Relaxed structures: R-3m Sb(0001) on P6/mmm LaGa2(0001)

1 cell of Sb(0001) on 1 of LaGa2(0001), with [11-20] along [11-20]; the film is strained by −1.1% and −1.1% in the plane and +1.4% along its normal. The learned potential PET-MAD placed the film on the substrate, for up to three pairs of terminations. DFT then relaxed up to 6 Å on each side of the interface, with the rest of the substrate held and the rest of the film rigid, and the same atoms of each slab alone.

The interface (6 Ga, 3 La and 8 Sb atoms), relaxed in r2SCAN+rVV10:
17
Lattice="4.2831 0 0 -2.1416 3.7093 0 0 0 40.32" pbc="T T F"
Ga 2.144 1.227 7.283
Ga 0.002 2.464 7.283
La -2.135 3.708 9.18
Ga 2.142 1.236 11.348
Ga 0 2.473 11.348
La -2.137 3.708 13.564
Ga 2.144 1.236 15.733
Ga 0.004 2.472 15.898
La 0 0.001 17.988
Sb 2.139 1.239 20.198
Sb -2.102 3.687 21.81
Sb -0.034 2.493 24.023
Sb 2.139 1.238 25.605
Sb 4.28 0.001 27.899
Sb -0.005 2.474 29.418
Sb 2.14 1.244 31.789
Sb 4.279 0.006 33.313

The slab of P6/mmm LaGa2(0001) alone (6 Ga and 3 La atoms), relaxed in r2SCAN+rVV10:
9
Lattice="4.2831 0 0 -2.1416 3.7093 0 0 0 24" pbc="T T F"
Ga 2.144 1.227 6.77
Ga 0.002 2.464 6.769
La -2.135 3.708 8.666
Ga 2.142 1.236 10.835
Ga 0 2.473 10.835
La 0.001 0.001 13.034
Ga 0.003 2.472 15.313
Ga 2.144 1.236 15.357
La 0 0.001 17.387

The strained slab of R-3m Sb(0001) alone (8 Sb atoms), relaxed in r2SCAN+rVV10:
8
Lattice="4.2831 0 0 -2.1416 3.7093 0 0 0 26.88" pbc="T T F"
Sb 2.119 1.26 6.871
Sb 4.268 0.02 8.406
Sb 0 2.481 10.753
Sb 2.152 1.239 12.283
Sb 0.01 0.002 14.577
Sb 0.008 2.475 16.097
Sb 2.153 1.245 18.468
Sb 0.009 0.007 19.991

The interface (6 Ga, 3 La and 8 Sb atoms), relaxed in r2SCAN+rVV10:
17
Lattice="4.2831 0 0 -2.1416 3.7093 0 0 0 40.32" pbc="T T F"
La 0.001 0.001 6.992
Ga 2.144 1.233 8.9
Ga 0.003 2.468 8.927
La 0.008 0 11.24
Ga 2.142 1.236 13.386
Ga 0 2.473 13.386
La -2.134 3.707 15.643
Ga -0.002 2.475 17.499
Ga 2.142 1.237 17.732
Sb 2.097 1.265 20.4
Sb 4.262 0.015 21.916
Sb -0.03 2.492 24.177
Sb 2.137 1.241 25.72
Sb 4.279 0.005 28.014
Sb -0.007 2.477 29.533
Sb 2.139 1.247 31.904
Sb -0.005 0.009 33.428

The slab of P6/mmm LaGa2(0001) alone (6 Ga and 3 La atoms), relaxed in r2SCAN+rVV10:
9
Lattice="4.2831 0 0 -2.1416 3.7093 0 0 0 24" pbc="T T F"
La 0.001 0.001 6.753
Ga 2.144 1.233 8.661
Ga 0.003 2.468 8.688
La 0.008 0 11.001
Ga 2.142 1.236 13.147
Ga 0 2.473 13.147
La -2.14 3.709 15.475
Ga 2.138 1.239 17.384
Ga 0.007 2.47 17.383
